Relaxed point defects in In2CdGeN4 (I-42m)

Each is one defect in a periodic cell, named by the atoms that it adds and removes. Nearby atoms may have rearranged, and its site needn't be the most stable one. Unless it was free, the lattice is the bulk crystal's, which may come from another functional.

N in place of one Ge atom (Cd8Ge7In16N33, charge +1), loosely relaxed in r2SCAN:
64
Lattice="-9.9396 0 0 0 -9.9396 0 -4.9698 -4.9698 9.2716" pbc="T T T"
Ge -2.465 -7.474 0.02
Cd -4.969 -4.97 0.021
Ge -7.473 -2.466 0.023
N -3.513 -8.567 1.15
N -8.528 -8.528 1.073
N -6.378 -6.377 1.115
N -3.561 -3.561 1.114
N -1.411 -1.41 1.075
N -1.371 -6.427 1.151
N -8.571 -3.512 1.153
N -6.427 -1.367 1.153
In -4.962 -7.466 2.321
In -7.465 -4.962 2.323
In -2.473 -4.979 2.32
In -4.976 -2.474 2.322
In -2.418 -9.973 2.39
In -7.518 -9.899 2.39
In -9.903 -7.522 2.39
In -9.978 -2.422 2.391
N -3.884 -6.056 3.539
N -6.056 -3.882 3.541
N -3.886 -11.018 3.551
N -6.054 -8.859 3.555
N -8.861 -6.054 3.552
N -11.02 -3.886 3.554
N -9.064 -10.814 3.755
N -10.82 -9.059 3.752
Cd -12.409 -12.408 4.621
Cd -7.472 -12.405 4.643
N -9.931 -9.945 4.638
Ge -4.966 -9.941 4.638
Cd -12.404 -7.473 4.638
Cd -7.47 -7.468 4.621
Ge -9.938 -4.971 4.639
Ge -4.967 -4.971 4.638
N -10.819 -10.82 5.514
N -9.06 -9.062 5.513
N -6.054 -11.019 5.72
N -3.881 -8.858 5.719
N -11.02 -6.056 5.719
N -6.056 -6.057 5.732
N -8.858 -3.884 5.72
N -3.881 -3.882 5.733
In -9.903 -12.36 6.882
In -4.963 -12.414 6.95
In -7.518 -9.975 6.882
In -12.356 -9.902 6.883
In -9.978 -7.523 6.881
In -4.975 -7.467 6.949
In -12.412 -4.964 6.95
In -7.465 -4.978 6.948
N -11.312 -13.452 8.119
N -13.449 -11.312 8.118
N -6.426 -8.566 8.12
N -8.567 -6.43 8.118
N -6.38 -13.5 8.156
N -8.527 -11.352 8.194
N -11.353 -8.526 8.199
N -13.501 -6.379 8.159
Cd -4.971 -4.969 9.239
Ge -12.403 -12.407 9.252
Cd -4.97 -9.94 9.266
Ge -7.471 -7.474 9.253
Cd -9.938 -4.97 9.266

N in place of one Ge atom (Cd8Ge7In16N33, charge +2, atomic moments summing to 0.8 μB), loosely relaxed in r2SCAN:
64
Lattice="-9.9396 0 0 0 -9.9396 0 -4.9698 -4.9698 9.2716" pbc="T T T"
Ge -2.464 -7.475 0.021
Cd -4.969 -4.97 0.028
Ge -7.472 -2.467 0.023
N -3.515 -8.566 1.15
N -8.531 -8.529 1.073
N -6.379 -6.379 1.115
N -1.372 -6.424 1.15
N -3.56 -3.559 1.113
N -1.409 -1.407 1.075
N -8.568 -3.515 1.154
N -6.424 -1.37 1.154
In -4.962 -7.464 2.319
In -7.463 -4.964 2.32
In -2.476 -4.978 2.318
In -4.975 -2.477 2.32
In -2.43 -9.979 2.378
In -7.506 -9.895 2.377
In -9.9 -7.51 2.378
In -9.982 -2.433 2.378
N -3.883 -6.056 3.54
N -6.056 -3.883 3.542
N -3.883 -11.02 3.558
N -6.056 -8.857 3.56
N -8.86 -6.056 3.558
N -11.022 -3.884 3.559
N -9.076 -10.801 3.746
N -10.807 -9.071 3.743
Cd -12.415 -12.415 4.621
Cd -7.463 -12.415 4.644
N -9.931 -9.946 4.639
Ge -4.968 -9.94 4.639
Cd -12.414 -7.464 4.643
Cd -7.464 -7.463 4.622
Ge -9.939 -4.97 4.639
Ge -4.968 -4.97 4.637
N -10.809 -10.81 5.521
N -9.07 -9.071 5.521
N -6.058 -11.019 5.715
N -3.879 -8.858 5.715
N -11.02 -6.059 5.715
N -6.055 -6.056 5.73
N -8.859 -3.88 5.715
N -3.882 -3.883 5.729
In -9.901 -12.369 6.895
In -4.964 -12.417 6.949
In -7.509 -9.978 6.895
In -12.365 -9.899 6.896
In -9.98 -7.513 6.895
In -7.462 -4.975 6.949
In -4.974 -7.463 6.95
In -12.415 -4.965 6.95
N -11.315 -13.456 8.119
N -13.453 -11.314 8.118
N -6.423 -8.564 8.119
N -8.564 -6.426 8.117
N -6.381 -13.498 8.155
N -8.528 -11.351 8.196
N -11.351 -8.529 8.2
N -13.499 -6.38 8.159
Cd -4.97 -4.969 9.232
Ge -12.405 -12.407 9.252
Cd -4.969 -9.939 9.266
Ge -7.471 -7.472 9.251
Cd -9.939 -4.97 9.266

N in place of one In atom (Cd8Ge8In15N33, charge +2), loosely relaxed in r2SCAN:
64
Lattice="-9.9396 0 0 0 -9.9396 0 -4.9698 -4.9698 9.2716" pbc="T T T"
Cd -4.999 -4.94 0.015
Ge -7.472 -2.463 0.019
Ge -2.508 -2.498 0.019
Cd -4.985 -0.024 0.017
N -3.548 -8.548 1.147
N -6.42 -6.357 1.138
N -3.588 -3.583 1.112
N -8.523 -3.523 1.142
N -6.424 -1.352 1.118
N -1.455 -1.445 1.145
N -8.921 -8.248 1.178
N -0.861 -6.798 1.197
N -9.881 -7.531 1.292
In -4.99 -7.454 2.325
In -9.954 -2.481 2.346
In -5.008 -2.464 2.337
In -2.441 -9.942 2.405
In -7.525 -4.963 2.397
In -7.462 -10.038 2.484
In -2.587 -4.786 2.533
N -3.931 -11.014 3.539
N -11.006 -8.887 3.545
N -6.085 -8.84 3.53
N -3.899 -6.072 3.538
N -6.042 -3.888 3.54
N -8.904 -11.043 3.597
N -8.866 -6.004 3.577
N -11.004 -3.865 3.59
Cd -7.613 -7.474 4.541
Cd -12.289 -7.438 4.521
Ge -4.986 -9.926 4.635
Ge -4.996 -4.978 4.645
Cd -12.44 -12.36 4.681
Ge -9.996 -9.913 4.655
Ge -9.913 -4.997 4.657
Cd -7.476 -2.534 4.673
N -6.076 -11.006 5.727
N -3.906 -8.815 5.683
N -6.067 -6.082 5.698
N -3.894 -3.896 5.724
N -11.034 -11.026 5.805
N -8.89 -8.888 5.781
N -11.025 -6.022 5.774
N -8.899 -3.865 5.805
In -4.984 -12.423 6.886
In -7.465 -9.936 6.946
In -12.431 -9.843 6.884
In -4.988 -7.459 6.898
In -7.498 -5.054 6.873
In -12.445 -4.975 6.941
In -9.965 -12.417 6.978
In -9.958 -7.454 6.952
N -6.365 -13.563 8.118
N -13.55 -11.287 8.128
N -11.405 -13.509 8.239
N -8.506 -11.338 8.248
N -11.371 -8.512 8.199
N -6.393 -8.543 8.192
N -13.523 -6.37 8.178
N -8.549 -6.385 8.198
Ge -7.582 -12.646 9.128
Ge -12.34 -12.223 9.141
Cd -14.807 -9.778 9.187
Cd -5.119 -5.153 9.16

N in place of one In atom (Cd8Ge8In15N33, charge +4), loosely relaxed in r2SCAN:
64
Lattice="-9.9396 0 0 0 -9.9396 0 -4.9698 -4.9698 9.2716" pbc="T T T"
Ge -7.479 -2.465 0.009
Ge -2.507 -2.499 0.01
Cd -4.999 -0.032 0.006
N -3.549 -8.542 1.139
N -6.42 -6.352 1.124
N -3.585 -3.587 1.096
N -8.537 -3.526 1.133
N -6.429 -1.358 1.105
N -1.449 -1.44 1.135
N -8.881 -8.268 1.23
N -0.801 -6.779 1.288
N -9.833 -7.534 1.372
In -4.992 -7.449 2.3
In -9.954 -2.478 2.335
In -5.008 -2.47 2.303
In -2.459 -9.959 2.36
In -7.508 -4.943 2.351
In -7.443 -10.043 2.472
In -2.593 -4.792 2.507
N -3.917 -11.032 3.528
N -6.062 -8.848 3.517
N -3.919 -6.056 3.525
N -6.065 -3.87 3.532
N -8.912 -11.02 3.576
N -11 -3.884 3.567
N -11.133 -8.931 3.682
N -8.758 -5.965 3.693
Ge -4.976 -9.936 4.615
Cd -7.523 -7.501 4.595
Cd -12.383 -7.405 4.583
Ge -5.009 -4.965 4.624
Cd -2.509 -12.386 4.673
Ge -9.957 -9.936 4.692
Ge -9.95 -4.97 4.689
Cd -7.472 -2.505 4.67
N -6.062 -10.996 5.719
N -3.902 -8.828 5.68
N -6.071 -6.073 5.696
N -3.914 -3.903 5.717
N -11.05 -11.028 5.776
N -8.879 -8.875 5.78
N -11.037 -6.027 5.769
N -8.884 -3.865 5.78
In -4.988 -12.421 6.893
In -12.43 -9.858 6.897
In -4.985 -7.461 6.905
In -12.461 -4.974 6.948
In -7.503 -5.049 6.887
In -9.976 -12.422 6.954
In -7.456 -9.936 6.951
In -9.961 -7.452 6.959
N -6.368 -13.554 8.122
N -13.55 -11.297 8.128
N -11.399 -13.507 8.216
N -8.525 -11.345 8.215
N -11.379 -8.512 8.189
N -6.389 -8.54 8.182
N -13.533 -6.368 8.173
N -8.549 -6.382 8.194
Ge -7.622 -12.66 9.094
Ge -12.326 -12.223 9.127
Cd -14.807 -9.781 9.166
Cd -5.12 -5.143 9.153
Cd -9.967 -9.904 9.268

N in place of one In atom (Cd8Ge8In15N33, charge -2), loosely relaxed in r2SCAN:
64
Lattice="-9.9396 0 0 0 -9.9396 0 -4.9698 -4.9698 9.2716" pbc="T T T"
Cd -9.933 -9.935 0.021
Ge -7.469 -7.453 0.001
Ge -7.466 -2.465 0.003
Cd -4.965 -4.939 0.053
Cd -0.106 -4.926 0.143
N -8.436 -8.658 0.931
N -3.631 -8.61 1.109
N -6.384 -6.357 1.096
N -8.537 -3.52 1.112
N -3.585 -3.486 1.084
N -6.411 -1.397 1.121
N -1.418 -1.385 1.09
N -1.24 -7.089 1.213
N -10.353 -7.603 1.885
In -2.314 -4.886 2.203
In -7.511 -9.884 2.321
In -4.974 -7.417 2.332
In -7.511 -4.978 2.328
In -9.947 -2.455 2.338
In -4.991 -2.461 2.316
In -2.481 -9.964 2.37
N -3.814 -5.975 3.445
N -6.058 -8.836 3.538
N -6.04 -3.881 3.513
N -8.884 -10.986 3.569
N -3.94 -11.021 3.562
N -8.84 -5.92 3.611
N -11.033 -3.778 3.633
N -11.188 -8.962 3.697
Cd -7.609 -7.465 4.501
Ge -4.987 -9.913 4.645
Cd -12.362 -7.376 4.569
Ge -4.935 -4.952 4.582
Cd -7.454 -2.474 4.604
Cd -12.447 -12.367 4.686
Ge -10.003 -9.931 4.673
Ge -9.922 -4.908 4.654
N -6.015 -6.084 5.624
N -6.064 -11.004 5.744
N -3.9 -8.841 5.727
N -3.913 -3.876 5.747
N -11.021 -11.015 5.844
N -8.879 -8.88 5.77
N -11.01 -5.988 5.765
N -8.841 -3.824 5.776
In -7.449 -5.051 6.811
In -9.967 -7.448 6.936
In -4.972 -7.436 6.913
In -9.91 -12.389 6.98
In -4.978 -12.406 6.963
In -12.466 -9.911 6.98
In -7.442 -9.915 6.969
In -12.43 -4.934 6.968
N -6.394 -13.598 8.078
N -11.33 -13.443 8.134
N -6.392 -8.476 8.149
N -13.5 -6.386 8.138
N -8.548 -6.342 8.135
N -13.58 -11.294 8.238
N -11.35 -8.524 8.191
N -8.459 -11.337 8.267
Ge -7.57 -12.687 9.147
Cd -10.029 -5.001 9.237
Ge -7.474 -7.405 9.25

N in place of one In atom (Cd8Ge8In15N33, charge +3, atomic moments summing to 0.7 μB), loosely relaxed in r2SCAN:
64
Lattice="-9.9396 0 0 0 -9.9396 0 -4.9698 -4.9698 9.2716" pbc="T T T"
Ge -7.48 -2.465 0.006
Ge -2.51 -2.5 0.02
Cd -4.998 -0.033 0.016
N -3.556 -8.548 1.138
N -6.411 -6.361 1.116
N -3.589 -3.59 1.105
N -8.542 -3.53 1.124
N -6.427 -1.369 1.109
N -1.457 -1.446 1.145
N -8.879 -8.235 1.213
N -0.812 -6.766 1.285
N -9.837 -7.514 1.37
In -4.993 -7.459 2.314
In -7.467 -4.924 2.315
In -9.958 -2.481 2.337
In -4.999 -2.463 2.326
In -2.437 -9.934 2.394
In -7.45 -10.061 2.481
In -2.603 -4.804 2.517
N -3.925 -11.014 3.531
N -6.075 -8.854 3.514
N -3.917 -6.071 3.533
N -6.059 -3.884 3.536
N -8.91 -11.044 3.586
N -11.021 -8.874 3.567
N -11.01 -3.885 3.568
N -8.729 -5.92 3.712
Cd -12.338 -7.449 4.54
Ge -9.989 -9.911 4.649
Ge -4.984 -9.934 4.63
Cd -7.53 -7.531 4.617
Ge -5.009 -4.982 4.635
Cd -2.516 -12.369 4.669
Ge -9.98 -4.946 4.713
Cd -7.476 -2.516 4.669
N -6.077 -11.008 5.722
N -3.917 -8.82 5.687
N -6.084 -6.083 5.696
N -3.911 -3.903 5.715
N -11.038 -11.03 5.777
N -8.895 -8.886 5.782
N -11.044 -6.028 5.776
N -8.885 -3.876 5.794
In -4.99 -12.422 6.885
In -12.43 -9.851 6.869
In -7.466 -9.942 6.945
In -4.992 -7.461 6.905
In -7.494 -5.057 6.9
In -12.472 -4.976 6.949
In -9.978 -12.415 6.955
In -9.96 -7.454 6.957
N -6.362 -13.554 8.133
N -13.547 -11.293 8.116
N -11.402 -13.513 8.222
N -8.525 -11.348 8.219
N -11.381 -8.516 8.187
N -6.402 -8.544 8.187
N -13.539 -6.366 8.182
N -8.554 -6.386 8.202
Ge -7.62 -12.66 9.102
Ge -12.333 -12.224 9.12
Cd -14.81 -9.782 9.148
Cd -5.118 -5.139 9.18
Cd -9.96 -9.906 9.26

N in place of one In atom (Cd8Ge8In15N33, charge +1, atomic moments summing to 0.8 μB), loosely relaxed in r2SCAN:
64
Lattice="-9.9396 0 0 0 -9.9396 0 -4.9698 -4.9698 9.2716" pbc="T T T"
Cd -4.984 -9.948 0.026
Cd -4.991 -4.955 0.029
Ge -7.474 -2.464 0.02
Ge -2.491 -2.509 0.018
N -3.52 -8.537 1.113
N -6.455 -6.368 1.108
N -3.53 -3.622 1.127
N -8.541 -3.541 1.117
N -1.429 -1.428 1.12
N -6.436 -1.348 1.128
N -8.997 -8.166 1.177
N -0.967 -6.728 1.162
N -9.99 -7.506 1.738
In -4.988 -7.452 2.278
In -9.954 -2.488 2.334
In -4.983 -2.488 2.317
In -7.55 -9.904 2.376
In -2.458 -9.947 2.363
In -7.528 -4.97 2.374
In -2.409 -5.013 2.372
N -3.92 -11.019 3.526
N -6.083 -8.841 3.491
N -3.888 -6.062 3.486
N -6.051 -3.889 3.526
N -8.894 -11.019 3.557
N -11.072 -8.919 3.612
N -8.871 -6.01 3.579
N -11.013 -3.891 3.56
Cd -2.485 -12.404 4.635
Ge -4.994 -9.926 4.603
Cd -7.572 -7.459 4.553
Cd -12.343 -7.424 4.562
Ge -4.972 -4.98 4.603
Cd -7.482 -2.508 4.639
Ge -9.964 -9.941 4.671
Ge -9.922 -4.979 4.662
N -6.078 -11 5.703
N -3.908 -8.82 5.673
N -6.055 -6.075 5.683
N -3.891 -3.901 5.703
N -11.012 -11.049 5.802
N -8.875 -8.884 5.778
N -11.026 -6.02 5.779
N -8.902 -3.855 5.808
In -4.984 -12.421 6.865
In -12.425 -9.866 6.88
In -4.983 -7.455 6.907
In -7.482 -5.036 6.885
In -7.454 -9.943 6.96
In -9.951 -7.453 6.959
In -12.449 -4.961 6.954
In -9.956 -12.423 7.057
N -6.347 -13.567 8.094
N -13.558 -11.27 8.077
N -11.367 -8.517 8.196
N -6.373 -8.541 8.186
N -13.528 -6.362 8.186
N -8.541 -6.386 8.201
N -11.456 -13.498 8.276
N -8.455 -11.346 8.281
Ge -7.413 -12.575 9.214
Ge -12.502 -12.268 9.204
Cd -14.852 -9.868 9.225
Cd -5.068 -5.066 9.201

N in place of one In atom (Cd8Ge8In15N33, charge -1, atomic moments summing to 0.7 μB), loosely relaxed in r2SCAN:
64
Lattice="-9.9396 0 0 0 -9.9396 0 -4.9698 -4.9698 9.2716" pbc="T T T"
Ge -7.454 -7.493 0.018
Cd -4.998 -4.959 0.018
Ge -7.456 -2.479 0.001
Ge -2.48 -2.485 0.003
Cd -9.936 -9.881 0.078
N -8.471 -8.594 1.021
N -3.608 -8.581 1.088
N -6.37 -6.373 1.094
N -8.524 -3.552 1.118
N -3.567 -3.562 1.094
N -6.386 -1.418 1.109
N -1.413 -1.408 1.095
N -1.461 -6.566 1.213
N -10.547 -7.189 1.839
In -7.501 -9.894 2.306
In -2.461 -9.934 2.345
In -4.989 -7.46 2.323
In -7.488 -5.009 2.344
In -9.93 -2.46 2.322
In -4.991 -2.477 2.325
In -2.517 -4.855 2.417
N -8.864 -11.015 3.549
N -3.912 -11.027 3.537
N -6.051 -8.867 3.543
N -3.873 -6.053 3.527
N -6.028 -3.904 3.531
N -11.109 -8.907 3.602
N -8.811 -5.944 3.619
N -11.003 -3.852 3.569
Cd -7.587 -7.479 4.499
Ge -9.982 -9.926 4.616
Ge -4.973 -9.941 4.64
Cd -12.349 -7.439 4.603
Ge -4.972 -4.985 4.638
Cd -7.455 -2.497 4.613
Cd -12.433 -12.391 4.663
Ge -9.897 -4.957 4.66
N -6.054 -11.027 5.737
N -8.883 -8.883 5.746
N -3.904 -8.859 5.736
N -6.047 -6.096 5.698
N -3.891 -3.905 5.738
N -11.018 -11.026 5.765
N -11.01 -6.011 5.768
N -8.855 -3.842 5.783
In -4.974 -12.438 6.945
In -12.431 -9.94 6.932
In -7.456 -9.935 6.928
In -9.952 -7.465 6.936
In -4.97 -7.454 6.939
In -7.458 -5.026 6.881
In -9.935 -12.395 6.96
In -12.431 -4.969 6.984
N -11.322 -13.478 8.137
N -6.401 -13.545 8.13
N -13.518 -11.359 8.18
N -8.52 -11.309 8.205
N -6.371 -8.566 8.199
N -11.359 -8.538 8.17
N -13.52 -6.39 8.179
N -8.526 -6.399 8.16
Ge -7.566 -12.565 9.168
Cd -14.799 -9.869 9.203
Cd -9.989 -5.006 9.242

Cd in place of one N atom (Cd9Ge8In16N31, charge +3), loosely relaxed in r2SCAN:
64
Lattice="-9.9396 0 0 0 -9.9396 0 -4.9698 -4.9698 9.2716" pbc="T T T"
Cd -4.903 -9.929 0.021
Cd -0.042 -4.918 0.024
Ge -7.469 -2.47 0.049
Ge -2.525 -2.513 0.017
Cd -7.984 -9.467 0.532
N -3.559 -8.51 1.091
N -1.378 -6.409 1.076
N -6.356 -6.299 1.102
N -3.577 -3.572 1.126
N -8.555 -3.529 1.112
N -1.49 -1.457 1.177
N -6.446 -1.302 1.176
In -9.889 -7.538 2.239
In -4.965 -7.443 2.303
In -2.474 -5.002 2.309
In -7.474 -4.918 2.332
In -9.966 -2.492 2.343
In -2.507 -9.906 2.353
In -4.921 -2.478 2.359
In -7.244 -10.267 2.994
N -10.98 -8.871 3.517
N -8.867 -6.079 3.466
N -3.91 -6.04 3.516
N -11.042 -3.909 3.525
N -6.053 -3.868 3.532
N -3.89 -10.974 3.573
N -5.98 -8.782 3.637
N -8.937 -11.148 3.716
Cd -2.461 -7.433 4.545
Cd -12.408 -12.407 4.615
Ge -9.971 -5.014 4.575
Ge -4.97 -4.961 4.615
Ge -9.973 -9.929 4.696
Ge -4.884 -9.878 4.717
Cd -7.477 -7.403 4.655
Cd -7.434 -2.632 4.781
N -6.049 -10.973 5.711
N -8.863 -8.846 5.74
N -11.017 -6.082 5.698
N -6.048 -6.015 5.737
N -8.936 -3.954 5.729
N -3.9 -3.861 5.699
N -11.069 -10.989 5.78
N -3.847 -8.748 5.765
In -12.423 -4.97 6.801
In -9.912 -12.402 6.893
In -4.964 -12.406 6.909
In -12.4 -9.805 6.936
In -7.524 -5.003 6.901
In -7.449 -9.911 6.954
In -9.939 -7.435 6.951
In -4.978 -7.401 6.965
N -6.457 -13.434 8.062
N -13.541 -11.225 8.109
N -11.389 -13.491 8.167
N -8.561 -11.319 8.156
N -11.347 -8.455 8.218
N -6.382 -8.494 8.173
N -8.546 -6.376 8.194
N -13.492 -6.245 8.25
Ge -12.256 -12.083 9.051
Cd -5.462 -5.106 9.084
Ge -7.479 -12.392 9.25
Cd -9.9 -9.869 9.244

Cd in place of one N atom (Cd9Ge8In16N31, charge +5), loosely relaxed in r2SCAN:
64
Lattice="-9.9396 0 0 0 -9.9396 0 -4.9698 -4.9698 9.2716" pbc="T T T"
N -1.472 -6.274 1.029
N -3.572 -3.567 1.042
N -6.275 -1.477 1.036
N -3.515 -8.549 1.079
N -6.473 -6.468 1.138
N -8.552 -3.514 1.081
N -1.432 -1.429 1.105
In -2.509 -9.989 2.307
Cd -7.818 -7.813 2.348
In -4.821 -7.467 2.305
In -2.538 -4.883 2.32
In -7.464 -4.816 2.315
In -9.993 -2.51 2.308
In -4.879 -2.536 2.325
In -7.24 -10.458 2.557
In -10.46 -7.231 2.563
N -3.92 -11.003 3.542
N -6.086 -8.845 3.489
N -8.836 -6.088 3.492
N -3.893 -6.029 3.525
N -11 -3.931 3.538
N -6.026 -3.885 3.535
N -8.914 -11.072 3.568
N -11.068 -8.912 3.566
Ge -4.96 -4.963 4.643
Cd -12.412 -2.479 4.622
Ge -4.979 -9.954 4.657
Ge -9.927 -9.928 4.662
Cd -2.57 -7.431 4.694
Ge -9.946 -4.984 4.657
Cd -7.439 -2.564 4.697
Cd -7.418 -7.418 5.024
N -11.022 -11.017 5.712
N -6.081 -11.017 5.716
N -3.949 -8.821 5.718
N -11.017 -6.088 5.712
N -8.83 -3.947 5.723
N -3.87 -3.875 5.703
N -8.871 -8.874 5.77
N -5.994 -5.995 5.806
In -9.87 -12.416 6.839
In -12.417 -9.866 6.832
In -4.971 -12.434 6.887
In -12.426 -4.975 6.889
In -7.442 -9.951 6.981
In -9.951 -7.448 6.98
In -4.947 -7.435 7.009
In -7.437 -4.948 7.007
N -11.289 -13.524 8.097
N -13.524 -11.287 8.089
N -6.318 -13.467 8.203
N -8.56 -11.369 8.156
N -11.376 -8.562 8.155
N -6.373 -8.522 8.156
N -8.529 -6.372 8.155
N -13.465 -6.313 8.208
Ge -12.175 -12.173 8.876
Ge -7.461 -12.417 9.247
Cd -9.888 -9.889 9.174
Ge -7.456 -7.456 9.238
Cd -5.083 -5.082 9.169
Cd -4.962 -9.896 9.256
Ge -12.417 -7.465 9.251
Cd -9.899 -4.964 9.261

Cd in place of one N atom (Cd9Ge8In16N31, charge +4, atomic moments summing to 0.6 μB), loosely relaxed in r2SCAN:
64
Lattice="-9.9396 0 0 0 -9.9396 0 -4.9698 -4.9698 9.2716" pbc="T T T"
N -1.474 -6.287 1.042
N -6.288 -1.475 1.05
N -3.52 -8.548 1.081
N -6.406 -6.403 1.105
N -3.56 -3.558 1.065
N -8.549 -3.52 1.083
N -1.415 -1.414 1.109
Cd -7.848 -7.849 2.157
In -2.516 -9.989 2.316
In -4.833 -7.462 2.31
In -2.529 -4.897 2.328
In -7.46 -4.831 2.317
In -9.989 -2.515 2.317
In -4.894 -2.528 2.333
In -7.298 -10.426 2.54
In -10.419 -7.301 2.529
N -6.091 -8.845 3.481
N -8.84 -6.096 3.482
N -3.894 -6.029 3.533
N -11.004 -3.929 3.548
N -6.03 -3.886 3.541
N -8.92 -11.104 3.608
N -3.922 -11.005 3.552
N -11.101 -8.918 3.603
Cd -12.416 -12.42 4.631
Ge -4.988 -9.935 4.648
Ge -9.932 -4.994 4.646
Ge -4.966 -4.966 4.646
Ge -9.937 -9.938 4.671
Cd -2.562 -7.423 4.699
Cd -7.431 -2.564 4.713
Cd -7.429 -7.428 4.908
N -11.028 -11.021 5.732
N -6.076 -11.006 5.72
N -3.955 -8.811 5.723
N -11.008 -6.082 5.716
N -8.828 -3.96 5.731
N -3.878 -3.881 5.714
N -8.869 -8.869 5.76
N -6.016 -6.014 5.783
In -9.866 -12.42 6.842
In -12.421 -9.854 6.836
In -4.972 -12.427 6.894
In -12.421 -4.976 6.893
In -7.443 -9.937 6.975
In -9.937 -7.445 6.975
In -4.962 -7.425 7.009
In -7.428 -4.963 7.009
N -11.285 -13.519 8.093
N -8.551 -11.364 8.15
N -13.513 -11.281 8.084
N -6.318 -13.474 8.204
N -11.369 -8.548 8.152
N -6.371 -8.523 8.17
N -8.527 -6.371 8.172
N -13.473 -6.312 8.208
Ge -12.188 -12.187 8.9
Ge -7.462 -12.417 9.245
Cd -9.884 -9.884 9.191
Cd -5.029 -5.027 9.231
Cd -9.912 -14.905 9.27
Cd -14.902 -9.91 9.264
Ge -12.417 -7.462 9.251
Ge -7.448 -7.45 9.254

Cd in place of one Ge atom (Cd9Ge7In16N32, charge -2), relaxed in r2SCAN:
64
Lattice="-9.9396 0 0 0 -9.9396 0 -4.9698 -4.9698 9.2716" pbc="T T T"
Cd -9.937 -9.941 0.041
Ge -7.462 -7.465 0.023
Ge -2.473 -2.476 0.024
N -3.602 -8.509 1.045
N -1.429 -6.337 1.045
N -8.507 -3.601 1.044
N -6.338 -1.431 1.045
N -8.527 -8.531 1.131
N -6.367 -6.37 1.093
N -3.568 -3.572 1.093
N -1.407 -1.411 1.132
In -7.422 -9.972 2.295
In -2.518 -9.912 2.289
In -9.966 -7.422 2.289
In -4.957 -7.448 2.308
In -7.446 -4.96 2.306
In -2.491 -4.983 2.308
In -9.905 -2.517 2.295
In -4.979 -2.493 2.306
N -8.682 -11.197 3.384
N -11.208 -8.67 3.373
N -3.913 -11.019 3.514
N -6.022 -8.864 3.515
N -8.86 -6.026 3.514
N -3.905 -6.034 3.535
N -11.015 -3.918 3.514
N -6.033 -3.906 3.531
Cd -9.949 -9.931 4.643
Ge -4.966 -9.941 4.637
Cd -7.432 -7.434 4.604
Ge -9.936 -4.972 4.636
Ge -4.97 -4.97 4.638
Cd -7.435 -2.503 4.65
Cd -2.505 -2.509 4.603
Cd -2.505 -7.434 4.657
N -6.037 -6.035 5.739
N -3.905 -3.903 5.74
N -6.027 -11.019 5.754
N -3.912 -8.862 5.758
N -11.016 -6.027 5.757
N -8.859 -3.912 5.754
N -11.214 -11.21 5.891
N -8.669 -8.666 5.892
In -9.969 -12.456 6.975
In -4.959 -12.431 6.964
In -12.458 -9.973 6.981
In -7.423 -9.91 6.976
In -9.906 -7.42 6.982
In -4.981 -7.448 6.963
In -12.43 -4.959 6.963
In -7.448 -4.981 6.964
N -8.529 -11.351 8.14
N -11.35 -8.529 8.138
N -11.371 -13.538 8.224
N -6.37 -13.509 8.179
N -13.543 -11.371 8.232
N -6.341 -8.508 8.224
N -13.506 -6.372 8.177
N -8.508 -6.336 8.232
Cd -9.938 -9.939 9.221
Ge -12.412 -7.465 9.25
Cd -9.942 -14.906 9.269
Ge -7.462 -12.416 9.25
Cd -4.972 -9.936 9.27

Cd in place of one Ge atom (Cd9Ge7In16N32, charge -1, atomic moments summing to 0.8 μB), relaxed in r2SCAN:
64
Lattice="-9.9396 0 0 0 -9.9396 0 -4.9698 -4.9698 9.2716" pbc="T T T"
Cd -9.941 -9.937 0.033
Ge -7.457 -7.462 0.022
Ge -2.475 -2.48 0.023
N -3.603 -8.513 1.044
N -1.425 -6.335 1.043
N -8.536 -8.524 1.127
N -6.369 -6.367 1.093
N -8.511 -3.585 1.063
N -3.57 -3.568 1.093
N -6.354 -1.427 1.064
N -1.413 -1.402 1.128
In -7.416 -9.941 2.289
In -2.525 -9.909 2.293
In -9.97 -7.414 2.293
In -4.958 -7.445 2.305
In -7.444 -4.964 2.311
In -2.495 -4.982 2.304
In -9.937 -2.525 2.289
In -4.976 -2.496 2.311
N -8.671 -11.209 3.391
N -11.195 -8.684 3.388
N -3.914 -11.017 3.517
N -6.025 -8.859 3.519
N -8.862 -6.026 3.516
N -3.91 -6.029 3.529
N -11.02 -3.916 3.518
N -6.037 -3.902 3.534
Cd -9.946 -9.933 4.648
Ge -4.968 -9.941 4.637
Cd -7.418 -7.416 4.602
Cd -2.514 -7.423 4.646
Ge -9.936 -4.972 4.637
Ge -4.97 -4.969 4.641
Cd -2.524 -2.523 4.601
Cd -7.415 -2.523 4.677
N -3.907 -8.859 5.749
N -11.019 -6.031 5.749
N -6.036 -6.034 5.743
N -3.906 -3.903 5.744
N -6.026 -11.018 5.756
N -8.86 -3.914 5.755
N -11.198 -11.223 5.87
N -8.658 -8.681 5.871
In -9.96 -12.471 6.988
In -4.958 -12.432 6.968
In -12.453 -9.962 6.964
In -7.409 -9.918 6.989
In -9.915 -7.423 6.966
In -4.978 -7.447 6.962
In -12.431 -4.962 6.962
In -7.446 -4.981 6.968
N -8.531 -11.349 8.142
N -11.347 -8.53 8.14
N -11.37 -13.542 8.226
N -6.373 -13.506 8.178
N -13.523 -11.36 8.215
N -6.337 -8.508 8.226
N -13.508 -6.371 8.178
N -8.518 -6.353 8.217
Cd -9.937 -9.941 9.228
Ge -12.418 -7.46 9.249
Ge -7.463 -12.416 9.251
Cd -14.902 -9.937 9.269
Cd -9.941 -4.975 9.271
